Relaxed point defects in Ca2Ga2GeO7 (P21)

Each is one defect in a periodic cell, named by the atoms that it adds and removes. Nearby atoms may have rearranged, and its site needn't be the most stable one. Unless it was free, the lattice is the bulk crystal's, which may come from another functional.

O in place of one Ga atom (Ca16Ga15Ge8O57, charge -2, atomic moments summing to 0.8 μB), loosely relaxed in r2SCAN:
96
Lattice="0.096 -7.8786 -7.9035 -0.096 -7.8786 7.9035 -10.2696 0 -7.7809" pbc="T T T"
O -9.149 -7.817 -14.791
Ca -10.097 -7.825 -12.372
O -9.202 -5.605 -12.432
O -8.767 -9.926 -12.221
Ca -10.218 -11.849 -10.759
Ge -7.956 -9.49 -10.663
O -6.208 -9.441 -10.744
O -8.711 -7.906 -10.459
Ga -7.613 -6.494 -10.003
O -8.686 -10.644 -9.517
O -8.728 -5.252 -9.218
Ga -7.855 -3.697 -8.721
O -6.572 -7.07 -8.57
Ca -5.376 -9.195 -8.468
Ga -7.707 -11.857 -8.394
O -7.487 -9.65 -7.602
Ca -10.199 -13.614 -7.365
Ca -10.222 -5.509 -7.427
Ca -5.025 -5.377 -7.331
O -8.728 -3.192 -7.155
Ga -2.364 -7.842 -7.111
O -4.142 -7.661 -7.063
Ga -7.596 -7.576 -7.1
Ca -9.771 -9.994 -6.992
O -1.526 -9.438 -6.755
O -8.485 -12.106 -6.695
O -9.347 -7.579 -6.739
O -6.649 -9.125 -6.466
O -6.681 -13.991 -6.077
O -1.478 -6.661 -5.959
O -6.703 -6.357 -5.956
Ga -2.569 -10.607 -5.842
Ga -7.765 -2.511 -5.741
Ge -7.752 -12.875 -5.089
O -6.661 -3.797 -4.981
O -4.001 -5.489 -4.939
Ge -2.263 -5.491 -4.879
Ca -5.063 -7.695 -4.812
O -1.609 -11.669 -4.675
O -9.371 -9.942 -4.718
O -3.732 -9.727 -4.698
Ge -7.459 -5.365 -4.687
O -9.186 -5.357 -4.553
O -4.02 -13.399 -4.541
Ca -10.282 -7.752 -4.514
O -3.716 -2.186 -4.326
O -7.116 -11.409 -4.211
Ge -8.008 -9.818 -3.618
O -6.665 -13.873 -3.507
O -6.324 -9.158 -3.361
O -1.43 -5.921 -3.361
O -1.138 -9.28 -3.279
O -6.499 -5.897 -3.265
Ge -2.851 -9.353 -3.168
Ca -0.008 -3.927 -3.25
O -8.417 -7.996 -3.143
Ca -5.218 -12.095 -2.966
Ca -5.181 -3.867 -3.023
Ge -2.855 -1.482 -2.919
O -3.674 -15.666 -2.773
O -3.673 -7.808 -2.8
O -8.721 -10.412 -2.05
O -3.59 -10.448 -1.97
Ga -7.62 -6.748 -2.037
Ga -2.556 -6.55 -2.045
Ga -2.556 -14.45 -1.935
O -3.669 -5.164 -1.609
O -3.597 -2.367 -1.565
O -3.618 -13.118 -1.275
O -8.747 -5.481 -1.301
O -0.928 -3.796 -0.995
O -6.147 -11.573 -0.815
O -6.052 -3.938 -0.837
Ga -2.704 -3.806 -0.77
O -1.47 -15.234 -0.703
O -0.915 -11.723 -0.664
Ga -2.698 -11.566 -0.749
O -6.615 -7.473 -0.672
O -1.546 -7.062 -0.645
Ca -0.038 -1.578 -0.609
Ca -5.229 -9.409 -0.28
Ca -5.007 -5.572 0.366
O -3.726 -11.085 0.731
Ga -2.36 -7.659 0.874
Ga -7.562 -7.583 0.928
O -3.424 -3.929 0.921
O -4.161 -7.724 0.988
O -1.559 -9.145 1.62
O -6.682 -9.04 1.7
O -1.566 -6.345 1.966
Ga -2.725 -10.463 2.131
O -1.578 -11.809 2.688
Ge -2.391 -5.421 3.22
Ca -5.37 -7.631 3.328
O -1.472 -6.021 4.657
O -1.221 -9.365 4.931

O in place of one Ge atom (Ca16Ga16Ge7O57, charge +2), loosely relaxed in r2SCAN:
96
Lattice="0.096 -7.8786 -7.9035 -0.096 -7.8786 7.9035 -10.2696 0 -7.7809" pbc="T T T"
O -9.25 -7.745 -14.711
O -8.808 -9.899 -12.342
Ge -7.934 -9.42 -10.853
O -6.195 -9.382 -10.824
O -8.795 -7.893 -10.512
Ga -7.645 -6.603 -9.88
O -8.691 -10.459 -9.624
O -8.722 -5.199 -9.383
O -8.649 -13.191 -8.998
O -1.468 -7.667 -8.72
Ga -7.789 -3.751 -8.712
O -5.983 -11.528 -8.588
Ga -7.767 -11.631 -8.484
Ca -5.246 -9.201 -8.466
O -6.619 -7.229 -8.503
Ca -10.268 -5.536 -7.608
Ca -4.949 -5.431 -7.33
O -8.73 -3.362 -7.161
Ga -2.312 -7.805 -7.098
Ca -10.102 -13.151 -7.024
Ga -7.547 -7.664 -6.963
O -4.102 -7.713 -7.036
O -8.648 -11.253 -6.899
O -9.333 -7.657 -6.941
O -1.361 -9.242 -6.392
O -6.568 -9.107 -6.316
O -6.717 -14.191 -6.171
O -1.49 -6.475 -6.083
O -6.672 -6.385 -5.894
Ga -2.455 -10.548 -5.772
Ga -7.777 -2.582 -5.794
Ga -7.561 -10.475 -5.66
Ca -4.978 -7.816 -4.874
O -4.05 -5.511 -4.911
Ge -2.312 -5.447 -4.89
Ge -7.461 -13.34 -4.793
O -6.594 -11.779 -4.811
O -6.718 -3.776 -4.845
O -9.194 -13.357 -4.704
O -3.975 -13.387 -4.741
O -1.475 -11.721 -4.743
Ca 0.037 -7.901 -4.742
O -3.673 -9.786 -4.6
Ge -7.226 -5.412 -4.562
O -3.731 -2.117 -4.491
O -8.843 -9.942 -4.332
O -9 -5.642 -4.175
O -8.833 -6.966 -3.503
O -6.598 -14.072 -3.39
O -1.488 -5.945 -3.383
Ca 0.002 -3.903 -3.252
O -6.771 -9.6 -3.111
Ge -2.864 -9.381 -3.057
O -6.398 -5.866 -3.069
Ge -2.802 -1.485 -3.079
Ca -5.084 -12.154 -2.998
O -8.039 -9.406 -3.015
O -1.129 -9.343 -2.961
Ca -0.036 -11.873 -2.892
Ca -5.125 -3.792 -2.95
O -3.74 -7.853 -2.761
Ga -2.653 -6.539 -2.062
Ga -2.507 -14.53 -1.978
O -3.674 -10.491 -1.934
O -8.758 -10.279 -1.917
Ga -7.72 -6.566 -1.934
O -3.553 -2.369 -1.729
O -3.693 -5.165 -1.467
O -3.592 -13.213 -1.316
O -0.897 -3.74 -1.014
O -6.111 -11.685 -0.863
O -7.016 -7.83 -0.869
Ga -2.748 -11.642 -0.767
O -0.96 -11.617 -0.774
Ga -2.68 -3.743 -0.816
Ca -0.158 -9.232 -0.67
O -1.558 -7.206 -0.743
Ca -0.064 -1.538 -0.396
Ca -5.261 -9.446 -0.332
O -3.748 -11.195 0.723
Ca -4.956 -5.286 0.691
Ga -2.483 -7.62 0.812
Ga -7.675 -7.734 0.856
O -4.267 -7.646 0.898
O -3.4 -3.633 0.865
O -1.596 -9.162 1.363
O -6.701 -9.161 1.591
O -1.539 -6.377 1.878
Ga -2.684 -10.487 2.029
O -1.558 -11.792 2.698
Ca -0.152 -8.091 2.981
Ca -5.249 -7.886 3.171
Ge -2.331 -5.452 3.176
O -1.182 -9.487 4.602
O -1.448 -6.03 4.627
O -3.701 -7.788 4.96

O in place of one Ge atom (Ca16Ga16Ge7O57, charge -2, atomic moments summing to 1.7 μB), loosely relaxed in r2SCAN:
96
Lattice="0.096 -7.8786 -7.9035 -0.096 -7.8786 7.9035 -10.2696 0 -7.7809" pbc="T T T"
O -8.769 -9.764 -12.451
Ca -10.044 -3.622 -10.968
Ca -10.209 -11.973 -10.861
Ge -7.91 -9.362 -10.933
O -6.18 -9.266 -10.91
O -8.761 -7.836 -10.578
O -3.658 -7.842 -10.63
Ga -7.614 -6.585 -9.857
O -8.652 -10.432 -9.728
O -8.702 -5.25 -9.302
Ga -7.76 -11.671 -8.624
O -6.536 -7.31 -8.56
Ga -7.805 -3.742 -8.64
Ca -5.179 -9.351 -8.419
Ca -5.041 -5.486 -7.497
Ca -10.076 -13.255 -7.287
Ca -10.126 -5.473 -7.34
O -3.527 -11.144 -7.197
O -8.645 -11.361 -7.062
O -9.278 -7.693 -7.036
Ga -7.498 -7.688 -7.011
O -4.14 -7.682 -6.96
Ga -2.345 -7.622 -7.003
O -9.332 -15.509 -6.925
O -8.425 -3.865 -6.886
O -6.643 -9.187 -6.341
O -1.476 -9.028 -6.201
O -1.523 -6.195 -6.099
O -6.688 -14.247 -6.018
O -6.665 -6.334 -5.995
Ga -2.523 -10.469 -5.827
Ga -7.875 -10.425 -5.659
Ga -7.689 -2.681 -5.739
O -1.449 -11.782 -5.091
O -4.011 -13.361 -4.874
O -6.709 -11.675 -4.844
Ca 0.053 -7.783 -4.755
O -9.21 -13.366 -4.718
Ge -7.48 -13.267 -4.75
Ca -5.092 -7.77 -4.743
Ge -7.521 -5.464 -4.698
Ge -2.299 -5.4 -4.718
O -1.678 -3.747 -4.663
O -9.233 -10.006 -4.584
O -9.246 -5.569 -4.641
O -4.029 -5.563 -4.589
O -6.789 -3.839 -4.575
Ca -10.19 -7.96 -4.492
O -3.695 -10.042 -4.43
O -1.361 -6.13 -3.384
O -6.574 -13.918 -3.329
O -6.661 -6.227 -3.304
Ca -5.122 -11.881 -3.075
Ge -2.92 -1.49 -3.135
O -1.066 -9.453 -3.011
O -6.012 -9.398 -2.995
Ge -2.799 -9.416 -3.004
O -7.315 -9.281 -3.046
Ca -5.179 -4.223 -2.932
O -3.61 -7.843 -2.828
O -9.327 -7.709 -2.484
Ga -2.611 -14.468 -2.018
Ga -7.904 -6.787 -1.988
Ga -2.505 -6.592 -2.013
O -3.664 -2.62 -1.994
O -3.58 -10.328 -1.686
O -8.767 -10.292 -1.562
O -3.71 -13.111 -1.491
O -8.762 -5.254 -1.35
O -3.605 -5.287 -1.339
Ca 0.011 -1.058 -0.987
O -0.946 -11.722 -0.916
O -6.09 -11.639 -0.89
O -0.913 -3.756 -0.895
O -6.067 -3.761 -0.806
Ga -2.682 -3.729 -0.829
O -1.599 -15.161 -0.691
Ga -2.725 -11.703 -0.744
O -6.742 -7.41 -0.695
O -1.472 -7.323 -0.719
Ca -0.092 -9.315 -0.648
Ca -5.372 -9.303 -0.491
Ca -5.02 -5.391 0.61
Ga -2.447 -7.759 0.797
O -4.238 -7.67 0.846
O -3.581 -11.619 0.888
Ga -7.648 -7.714 0.878
O -1.608 -9.357 1.172
O -6.721 -9.219 1.507
O -1.565 -6.55 1.913
Ga -2.665 -10.543 2.037
Ge -2.361 -5.461 3.059
O -3.801 -9.651 3.193
Ca -5.283 -7.806 3.2
O -1.583 -5.935 4.588
O -1.297 -9.284 4.831

O in place of one Ge atom (Ca16Ga16Ge7O57, charge +1, atomic moments summing to 0.9 μB), loosely relaxed in r2SCAN:
96
Lattice="0.096 -7.8786 -7.9035 -0.096 -7.8786 7.9035 -10.2696 0 -7.7809" pbc="T T T"
O -9.235 -7.721 -14.778
O -8.808 -9.834 -12.337
Ca -10.159 -3.733 -11.111
Ge -7.937 -9.392 -10.835
O -6.2 -9.355 -10.833
O -8.822 -7.886 -10.458
Ga -7.656 -6.579 -9.87
O -8.67 -10.448 -9.602
O -8.717 -5.149 -9.408
O -5.955 -11.591 -8.7
O -1.495 -7.629 -8.711
Ga -7.771 -3.753 -8.647
Ga -7.736 -11.708 -8.55
O -6.621 -7.261 -8.522
Ca -5.276 -9.264 -8.434
Ca -10.262 -5.497 -7.599
Ca -4.945 -5.467 -7.316
Ca -10.068 -13.237 -7.13
Ga -2.348 -7.778 -7.092
O -8.738 -3.465 -7.084
O -4.14 -7.761 -7.006
Ga -7.566 -7.699 -6.992
O -9.349 -7.637 -7.018
O -8.512 -11.549 -6.918
O -1.363 -9.197 -6.395
O -6.662 -9.173 -6.327
O -1.523 -6.388 -6.16
O -6.686 -14.193 -6.113
O -6.69 -6.394 -5.939
Ga -2.448 -10.533 -5.808
Ga -7.798 -2.581 -5.78
Ga -7.759 -10.488 -5.617
O -1.541 -3.872 -5.051
O -4.063 -5.542 -4.886
Ge -2.323 -5.454 -4.875
Ge -7.49 -13.307 -4.785
O -1.419 -11.72 -4.847
Ca -5.034 -7.86 -4.829
O -6.751 -3.773 -4.801
O -9.222 -13.438 -4.704
O -3.971 -13.323 -4.744
O -6.683 -11.723 -4.71
Ca 0.036 -7.828 -4.732
O -3.646 -9.776 -4.609
Ge -7.238 -5.43 -4.599
O -9.141 -10.066 -4.545
O -3.748 -2.049 -4.521
O -9.004 -5.667 -4.203
O -8.817 -7.023 -3.547
O -6.619 -14.063 -3.381
O -1.476 -6.1 -3.441
Ge -2.867 -9.399 -3.051
O -6.369 -5.945 -3.15
Ge -2.829 -1.449 -3.092
Ca -5.138 -12.129 -2.973
O -1.132 -9.362 -2.957
Ca -5.113 -3.829 -2.992
Ca -0.025 -11.851 -2.906
O -6.496 -9.634 -2.747
O -7.791 -9.357 -2.735
O -3.75 -7.889 -2.704
Ga -2.635 -6.561 -2.072
Ga -2.527 -14.504 -1.985
Ga -7.701 -6.605 -1.996
O -3.66 -10.527 -1.94
O -3.582 -2.366 -1.765
O -8.595 -10.125 -1.73
O -3.655 -5.16 -1.508
O -3.617 -13.222 -1.283
O -8.771 -5.326 -1.253
O -0.889 -3.693 -1.024
O -6.098 -11.75 -0.778
Ga -2.741 -11.664 -0.754
O -0.953 -11.624 -0.78
O -6.855 -7.636 -0.798
Ga -2.673 -3.721 -0.849
Ca -0.171 -9.186 -0.722
O -1.555 -7.178 -0.725
Ca -5.262 -9.441 -0.376
Ca -0.096 -1.491 -0.443
Ca -4.966 -5.311 0.634
O -3.741 -11.217 0.734
Ga -2.476 -7.621 0.829
O -3.437 -3.577 0.816
Ga -7.648 -7.701 0.858
O -4.26 -7.639 0.908
O -1.604 -9.187 1.315
O -6.723 -9.177 1.554
O -1.538 -6.408 1.918
Ga -2.696 -10.481 2.03
Ca -0.097 -8.208 2.937
Ca -5.272 -7.851 3.171
Ge -2.325 -5.425 3.173
O -1.203 -9.409 4.677
O -1.48 -5.912 4.673
O -3.719 -7.747 4.945

O in place of one Ge atom (Ca16Ga16Ge7O57, charge -1, atomic moments summing to 2.6 μB), loosely relaxed in r2SCAN:
96
Lattice="0.096 -7.8786 -7.9035 -0.096 -7.8786 7.9035 -10.2696 0 -7.7809" pbc="T T T"
Ca -10.202 -7.794 -12.511
O -8.77 -9.748 -12.396
Ca -10.068 -3.606 -11.018
Ge -7.94 -9.389 -10.856
Ca -10.201 -12.067 -10.79
O -6.208 -9.289 -10.832
O -3.672 -7.882 -10.519
O -8.808 -7.885 -10.427
Ga -7.669 -6.538 -9.864
O -8.684 -10.498 -9.682
O -8.715 -5.13 -9.395
Ga -7.835 -3.616 -8.69
Ga -7.761 -11.763 -8.62
Ca -5.25 -9.215 -8.565
O -6.566 -7.19 -8.551
Ca -10.138 -5.441 -7.474
Ca -5.038 -5.425 -7.429
Ca -10.111 -13.339 -7.263
Ga -2.342 -7.683 -7.055
O -9.307 -7.629 -7.072
O -8.558 -11.585 -6.995
Ga -7.529 -7.665 -7.031
O -4.136 -7.657 -7.046
O -9.298 -15.572 -6.885
O -8.528 -3.722 -6.948
O -6.671 -9.204 -6.466
O -1.406 -9.191 -6.529
O -6.586 -1.367 -6.311
O -6.682 -14.249 -6.048
O -1.507 -6.374 -6.011
O -6.693 -6.344 -5.97
Ga -2.47 -10.501 -5.855
Ga -7.822 -10.465 -5.714
Ga -7.719 -2.682 -5.707
O -1.572 -3.776 -4.931
Ge -7.5 -13.287 -4.787
O -6.721 -11.691 -4.783
Ca -5.047 -7.735 -4.823
Ge -2.284 -5.382 -4.761
O -9.226 -13.431 -4.696
O -4.034 -13.434 -4.708
O -1.588 -11.669 -4.709
O -3.649 -9.695 -4.665
O -4.031 -5.481 -4.745
O -9.16 -9.954 -4.633
Ca -10.263 -7.973 -4.572
Ge -7.525 -5.513 -4.634
O -6.845 -3.87 -4.562
O -3.716 -1.854 -4.614
O -9.244 -5.668 -4.526
O -6.623 -13.998 -3.366
O -7.135 -9.095 -3.368
O -6.618 -6.253 -3.264
O -1.406 -5.973 -3.332
Ge -2.838 -9.345 -3.114
Ge -2.91 -1.507 -3.062
Ca -5.167 -12.037 -3.02
O -6.013 -9.552 -2.996
O -1.109 -9.227 -3.033
Ca -5.168 -4.168 -2.943
O -3.705 -7.826 -2.761
O -9.239 -7.893 -2.397
Ga -2.596 -14.488 -1.982
O -3.605 -10.449 -1.956
Ga -2.55 -6.591 -2.032
Ga -7.8 -6.856 -1.933
O -3.657 -2.598 -1.878
O -8.818 -10.176 -1.654
O -3.684 -13.14 -1.399
O -8.77 -5.373 -1.362
O -3.656 -5.286 -1.396
O -0.945 -11.675 -0.894
O -6.122 -11.623 -0.87
O -0.916 -3.706 -0.93
Ga -2.728 -11.649 -0.814
O -6.077 -3.798 -0.836
Ga -2.687 -3.799 -0.803
O -1.508 -15.104 -0.677
Ca -0.113 -9.184 -0.736
O -6.682 -7.547 -0.674
O -1.487 -7.256 -0.722
Ca -0.116 -1.257 -0.749
Ca -5.226 -9.413 -0.348
Ca -5.018 -5.425 0.589
O -3.669 -11.234 0.729
Ga -2.406 -7.632 0.839
O -3.496 -3.618 0.848
Ga -7.615 -7.772 0.903
O -4.196 -7.675 0.927
O -1.508 -9.157 1.364
O -1.572 -6.283 1.829
Ga -2.646 -10.425 2.015
Ge -2.393 -5.422 3.136
Ca -5.282 -7.823 3.241
O -1.551 -6.102 4.564
O -1.283 -9.325 4.833

Ca in place of one O atom (Ca17Ga16Ge8O55, charge +2), loosely relaxed in r2SCAN:
96
Lattice="0.096 -7.8786 -7.9035 -0.096 -7.8786 7.9035 -10.2696 0 -7.7809" pbc="T T T"
O -9.112 -5.529 -12.428
O -8.938 -9.957 -12.24
Ge -7.912 -9.375 -10.864
O -6.177 -9.429 -10.933
O -8.698 -7.791 -10.64
Ga -7.635 -6.508 -9.853
O -8.664 -10.333 -9.574
O -8.849 -13.126 -9.322
O -8.599 -5.068 -9.239
Ga -7.765 -3.435 -8.808
O -6.086 -11.684 -8.707
Ga -7.877 -11.711 -8.587
O -6.569 -7.308 -8.602
Ca -5.23 -9.409 -8.455
Ca -5.035 -5.702 -7.621
Ca -10.245 -13.316 -7.366
O -8.882 -3.02 -7.351
Ca -10.122 -5.335 -7.259
O -3.574 -11.259 -7.199
Ga -7.56 -7.713 -7.077
Ga -2.356 -7.685 -7.088
O -8.707 -11.525 -6.953
O -4.144 -7.767 -7.042
O -9.337 -7.623 -7.04
O -9.342 -15.492 -6.905
O -6.687 -9.239 -6.497
O -1.414 -9.176 -6.534
Ca -5.15 -2.614 -6.342
O -6.825 -1.159 -6.106
O -6.681 -14.144 -5.96
O -6.671 -6.425 -6.021
O -1.565 -6.379 -6.022
Ga -2.523 -10.489 -5.926
Ga -7.81 -10.482 -5.752
Ga -8.065 -2.511 -5.816
O -1.485 -11.747 -5.06
O -6.809 -3.781 -5.125
O -9.246 -5.444 -4.863
O -4.029 -13.365 -4.832
O -6.745 -11.631 -4.752
Ca -5.183 -7.952 -4.827
Ge -7.508 -5.407 -4.834
Ge -2.372 -5.45 -4.752
O -1.476 -3.912 -4.78
Ge -7.495 -13.232 -4.674
Ca 0.043 -7.787 -4.737
O -4.105 -5.435 -4.678
O -3.614 -1.984 -4.697
O -3.686 -9.937 -4.577
Ca -10.302 -7.902 -4.63
O -8.921 -9.86 -4.404
O -6.528 -13.838 -3.262
O -1.458 -6.095 -3.336
O -6.77 -5.938 -3.299
Ca -5.043 -11.816 -3.189
Ca 0.015 -11.782 -3.16
Ge -2.797 -9.387 -3.12
O -1.073 -9.365 -3.127
O -6.336 -9.195 -3.139
Ca 0.014 -4.14 -3.077
Ge -2.846 -1.552 -3.124
O -3.716 -7.858 -2.872
Ca -5.248 -4.126 -2.93
Ge -8.033 -9.612 -2.828
O -8.952 -8.075 -2.423
Ga -2.546 -14.466 -2.08
Ga -7.894 -6.633 -1.974
Ga -2.616 -6.624 -2.011
O -3.652 -2.627 -1.968
O -3.599 -10.363 -1.857
O -3.693 -13.122 -1.54
O -3.721 -5.34 -1.337
Ca -5.223 -8.774 -1.182
O -0.957 -11.607 -0.96
O -0.966 -3.839 -0.957
Ga -2.734 -11.673 -0.844
O -1.684 -7.534 -0.77
Ga -2.748 -3.811 -0.836
O -1.525 -15.109 -0.721
Ca -0.153 -9.26 -0.669
O -6.749 -7.184 -0.638
Ca -0.13 -1.281 -0.632
O -6.075 -11.342 -0.498
Ca -5.103 -5.307 0.618
Ga -2.513 -7.832 0.842
O -3.382 -11.557 0.878
O -4.301 -8.093 0.895
Ga -7.65 -7.57 0.934
O -1.376 -9.193 1.452
O -1.669 -6.436 1.754
Ga -2.349 -10.567 2.06
Ge -2.378 -5.442 3.033
Ca -5.311 -7.674 3.373
O -1.502 -6.022 4.483
O -1.209 -9.368 4.851
O -3.759 -7.877 5.117

Ca in place of one O atom (Ca17Ga16Ge8O55, charge +4), loosely relaxed in r2SCAN:
96
Lattice="0.096 -7.8786 -7.9035 -0.096 -7.8786 7.9035 -10.2696 0 -7.7809" pbc="T T T"
O -8.808 -9.694 -12.538
Ge -7.932 -9.35 -11.015
O -6.197 -9.254 -11.019
Ca -10.16 -4.189 -10.91
O -8.808 -7.832 -10.683
O -3.663 -7.909 -10.423
O -8.686 -10.455 -9.87
Ga -7.646 -6.746 -9.822
O -8.662 -5.383 -9.106
Ga -7.77 -11.634 -8.77
Ca -5.106 -9.182 -8.79
O -6.861 -7.771 -8.499
Ga -7.525 -4.581 -7.93
Ca -10.168 -13.466 -7.498
O -8.788 -11.156 -7.284
O -8.659 -3.299 -7.241
Ca -4.704 -5.266 -7.122
Ga -2.435 -7.612 -7.016
Ga -7.704 -7.663 -6.893
O -4.235 -7.622 -6.946
O -9.46 -7.674 -6.776
O -7.042 -5.873 -6.474
O -1.479 -9.1 -6.445
O -1.541 -6.266 -6.059
O -6.598 -14.364 -5.9
Ga -2.555 -10.458 -5.857
Ga -7.977 -10.774 -5.778
Ga -7.738 -2.535 -5.817
O -7.086 -8.877 -5.502
O -6.637 -11.817 -5.095
O -9.169 -13.402 -4.785
O -1.614 -11.636 -4.794
O -4.035 -5.458 -4.758
Ge -7.607 -5.347 -4.79
O -6.812 -3.769 -4.759
Ge -7.436 -13.367 -4.689
Ca -0.057 -7.85 -4.698
Ca -4.924 -7.742 -4.662
Ge -2.286 -5.374 -4.724
O -1.575 -3.755 -4.701
O -4.093 -13.352 -4.623
O -3.702 -9.74 -4.593
O -9.317 -5.478 -4.645
O -8.933 -10.358 -4.225
Ge -7.674 -9.167 -3.77
O -6.645 -6.293 -3.604
O -1.406 -6.086 -3.34
O -6.615 -13.841 -3.17
Ca -0.014 -11.846 -3.126
Ge -2.807 -9.4 -3.082
Ge -2.793 -1.455 -3.058
Ca -5.185 -11.883 -2.97
O -1.078 -9.326 -3.033
Ca -5.136 -4.061 -3.028
O -6.325 -9.707 -2.833
O -8.676 -8.097 -2.77
O -3.666 -7.881 -2.685
Ga -7.654 -6.679 -2.039
Ga -2.547 -6.625 -1.962
O -3.567 -2.635 -1.993
Ga -2.623 -14.451 -1.949
O -3.566 -10.474 -1.897
O -8.7 -5.328 -1.434
O -3.673 -5.296 -1.422
O -3.693 -13.134 -1.279
O -0.893 -3.755 -1.002
O -0.883 -11.695 -0.926
Ca -7.621 -9.745 -0.931
Ga -2.689 -3.828 -0.862
O -6.084 -3.703 -0.866
Ga -2.653 -11.67 -0.8
O -6.632 -7.506 -0.771
O -1.44 -7.236 -0.662
O -1.548 -15.111 -0.636
O -6.159 -11.617 -0.627
Ca -0.074 -9.329 -0.609
Ca -0.426 -1.38 -0.574
Ca -4.818 -9.311 -0.247
Ca -0.068 -5.492 0.427
O -9.276 -7.829 0.571
Ca -5.003 -5.303 0.658
O -3.515 -11.182 0.784
O -3.501 -3.519 0.759
Ga -7.528 -7.618 0.872
Ga -2.359 -7.635 0.895
O -4.146 -7.573 0.983
O -6.686 -9.257 1.255
O -1.413 -9.139 1.431
O -1.631 -6.29 1.939
Ga -2.501 -10.419 2.097
Ge -2.461 -5.356 3.195
O -3.665 -9.594 3.275
Ca -5.127 -7.762 3.276
Ca -0.197 -7.727 3.266
O -1.58 -6.02 4.615
O -1.173 -9.149 4.964

Ca in place of one O atom (Ca17Ga16Ge8O55, charge +3, atomic moments summing to 0.7 μB), relaxed in r2SCAN:
96
Lattice="0.096 -7.8786 -7.9035 -0.096 -7.8786 7.9035 -10.2696 0 -7.7809" pbc="T T T"
O -9.117 -5.551 -12.372
O -8.949 -9.96 -12.22
O -6.186 -9.444 -10.932
Ge -7.92 -9.383 -10.841
O -3.58 -7.891 -10.655
O -8.715 -7.805 -10.597
Ga -7.615 -6.528 -9.869
O -8.672 -10.342 -9.554
O -8.866 -13.135 -9.347
O -8.584 -5.065 -9.24
O -6.09 -11.699 -8.721
Ga -7.88 -11.732 -8.599
O -6.55 -7.276 -8.595
Ga -7.699 -3.596 -8.608
Ca -5.213 -9.415 -8.484
Ca -4.985 -5.726 -7.588
Ca -10.261 -13.333 -7.393
O -8.873 -2.961 -7.358
O -3.58 -11.252 -7.208
Ca -10.192 -5.394 -7.248
Ga -7.558 -7.714 -7.091
Ga -2.342 -7.687 -7.096
O -9.336 -7.62 -7.072
O -4.129 -7.779 -7.05
O -9.336 -15.487 -6.902
O -8.669 -11.61 -6.938
O -6.676 -9.243 -6.53
O -1.405 -9.18 -6.546
Ca -5.131 -2.586 -6.304
O -6.82 -1.138 -6.088
O -6.683 -14.111 -5.953
O -6.671 -6.442 -6.017
O -1.564 -6.375 -6.029
Ga -2.525 -10.484 -5.936
Ga -7.784 -10.498 -5.813
Ga -8.065 -2.476 -5.79
O -6.831 -3.797 -5.184
O -1.491 -11.749 -5.07
Ca -5.132 -7.921 -4.858
O -9.266 -5.46 -4.901
Ge -7.529 -5.416 -4.854
O -4.043 -13.358 -4.829
Ge -2.379 -5.454 -4.761
O -1.495 -3.907 -4.755
Ge -7.511 -13.223 -4.665
O -6.81 -11.591 -4.671
Ca 0.032 -7.787 -4.725
O -4.115 -5.465 -4.698
O -3.686 -9.922 -4.589
O -8.912 -9.752 -4.506
O -6.524 -13.832 -3.263
O -1.473 -6.11 -3.343
O -6.791 -5.949 -3.318
Ca -5.015 -11.851 -3.205
Ca 0 -11.774 -3.158
Ge -2.808 -9.389 -3.122
O -1.083 -9.358 -3.128
O -6.311 -9.177 -3.131
Ge -2.835 -1.545 -3.122
Ge -8.013 -9.502 -2.985
Ca -0.024 -4.203 -3.049
O -3.734 -7.868 -2.851
Ca -5.245 -4.156 -2.923
O -8.929 -8.097 -2.344
Ga -2.549 -14.472 -2.077
Ga -2.625 -6.627 -2.015
O -3.636 -2.652 -1.997
O -3.607 -10.38 -1.87
Ga -7.863 -6.61 -1.949
O -3.689 -13.125 -1.53
O -3.734 -5.347 -1.343
Ca -5.201 -8.766 -1.151
O -0.954 -11.594 -0.96
O -0.972 -3.888 -0.95
Ga -2.73 -11.671 -0.841
O -1.69 -7.513 -0.76
Ga -2.754 -3.821 -0.836
O -1.509 -15.086 -0.72
Ca -0.165 -9.236 -0.701
O -6.723 -7.164 -0.621
Ca -0.13 -1.252 -0.626
O -6.034 -11.299 -0.508
Ca -5.105 -5.311 0.605
Ga -2.529 -7.841 0.839
O -3.378 -11.551 0.886
O -4.314 -8.104 0.913
Ga -7.645 -7.549 0.947
O -1.367 -9.187 1.441
O -1.698 -6.444 1.763
Ga -2.33 -10.561 2.059
Ge -2.394 -5.432 3.037
Ca -0.107 -7.86 3.11
O -3.685 -9.825 3.198
Ca -5.312 -7.664 3.382
O -1.514 -6.027 4.478
O -1.198 -9.331 4.85
